Relaxed point defects in CoSi2 (Fm-3m)

Each is one defect in a periodic cell, named by the atoms that it adds and removes. Nearby atoms may have rearranged, and its site needn't be the most stable one. Unless it was free, the lattice is the bulk crystal's, which may come from another functional.

Ir in place of one Co atom (Co19IrSi40), relaxed in r2SCAN:
60
Lattice="-2.6575 5.315 7.9724 7.9724 5.315 2.6575 2.6575 5.315 -7.9724" pbc="T T T"
Si 4.053 6.715 -6.574
Si 1.329 3.993 -3.99
Si 1.329 6.637 -3.99
Si 3.984 6.648 -3.979
Si 6.636 9.297 -3.989
Si 9.231 9.23 -3.919
Co 2.653 5.315 -2.665
Co 5.315 7.972 -2.657
Co 7.951 10.63 -2.65
Si 1.398 9.23 -1.396
Si 1.328 3.995 -1.327
Si 3.986 3.991 -1.34
Si 1.328 6.635 -1.327
Si 3.986 6.639 -1.34
Si 6.646 6.648 -1.336
Si 3.993 9.297 -1.326
Si 6.633 9.306 -1.329
Si 6.633 11.954 -1.329
Ir 0 0 0
Co 2.673 2.677 0
Co 0 5.315 0
Co 5.308 5.315 -0.021
Co 2.673 7.953 0
Co 7.973 7.992 -0.015
Co 5.307 10.63 0.004
Co 7.973 13.268 -0.015
Si 1.327 3.995 1.328
Si 3.99 3.993 1.329
Si 1.327 6.635 1.328
Si 3.99 6.637 1.329
Si 6.577 6.715 1.259
Si 3.982 9.308 1.328
Si 6.645 9.31 1.329
Si 6.645 11.95 1.329
Si 3.982 11.952 1.328
Si 1.396 9.23 1.398
Co 0 2.677 2.673
Co 2.665 5.315 2.653
Co 0 7.953 2.673
Co 5.3 7.992 2.657
Co 2.665 10.63 2.679
Co 5.3 13.268 2.657
Si -1.329 3.993 3.99
Si 1.34 3.991 3.986
Si -1.329 6.637 3.99
Si 1.34 6.639 3.986
Si 3.979 6.648 3.984
Si 1.326 9.297 3.993
Si 3.986 9.306 3.997
Si 6.644 9.31 3.985
Si 6.644 11.95 3.985
Si 3.986 11.954 3.997
Si 6.574 6.715 4.053
Co 0.021 5.315 5.308
Co 2.657 7.972 5.315
Co 5.319 10.63 5.323
Si 1.336 6.648 6.646
Si -1.259 6.715 6.577
Si 3.989 9.297 6.636
Si 3.919 9.23 9.231

Ir in place of one Si atom (Co20IrSi39), relaxed in r2SCAN:
60
Lattice="-2.6575 5.315 7.9724 7.9724 5.315 2.6575 2.6575 5.315 -7.9724" pbc="T T T"
Ir 3.986 6.644 -6.644
Si 3.989 6.649 -3.962
Si 6.635 9.301 -3.981
Si 9.283 9.277 -3.996
Co 2.651 5.326 -2.683
Co 5.306 7.974 -2.664
Co 7.979 10.628 -2.667
Si 1.318 9.281 -1.353
Si 1.339 4.01 -1.347
Si 3.981 3.987 -1.339
Si 1.326 6.642 -1.328
Si 3.978 6.639 -1.323
Si 6.644 6.66 -1.329
Si 3.991 9.301 -1.321
Si 6.644 9.301 -1.329
Si 9.296 9.301 -1.337
Si 6.644 11.942 -1.329
Si 9.274 11.974 -1.318
Co 2.671 2.673 -0.012
Co -0.002 5.308 0.007
Co 5.315 5.319 -0.016
Co 2.65 7.979 -0.002
Co 7.982 7.974 0.007
Co 5.308 10.628 0.009
Co 7.956 13.283 0
Si 1.329 4.011 1.329
Si 4.01 4.006 1.318
Si 1.329 6.644 1.329
Si 3.985 6.645 1.326
Si 6.633 6.628 1.302
Si 1.329 9.277 1.329
Si 4.005 9.277 1.339
Si 6.652 9.301 1.324
Si 4.01 11.953 1.326
Si 6.649 11.964 1.337
Co -0.014 2.673 2.67
Co 2.659 5.308 2.65
Co 0.007 7.979 2.659
Co 5.341 7.961 2.651
Co 2.67 10.614 2.671
Co 5.289 13.276 2.664
Si -1.323 3.987 3.996
Si 1.319 4.01 4.005
Si -1.32 6.639 3.981
Si 1.332 6.642 3.985
Si 3.981 6.649 3.978
Si 6.62 6.638 3.989
Si 1.34 9.281 4.01
Si 3.996 9.301 3.981
Si 6.62 9.321 3.997
Si 3.997 11.943 4.013
Si 6.645 11.96 3.989
Co 0.006 5.326 5.341
Co 2.673 7.968 5.315
Co 5.315 10.634 5.331
Si -1.331 6.649 6.62
Si 1.356 6.659 6.633
Si 3.986 9.301 6.644
Si 3.976 9.301 9.306
Co 5.303 10.614 10.616
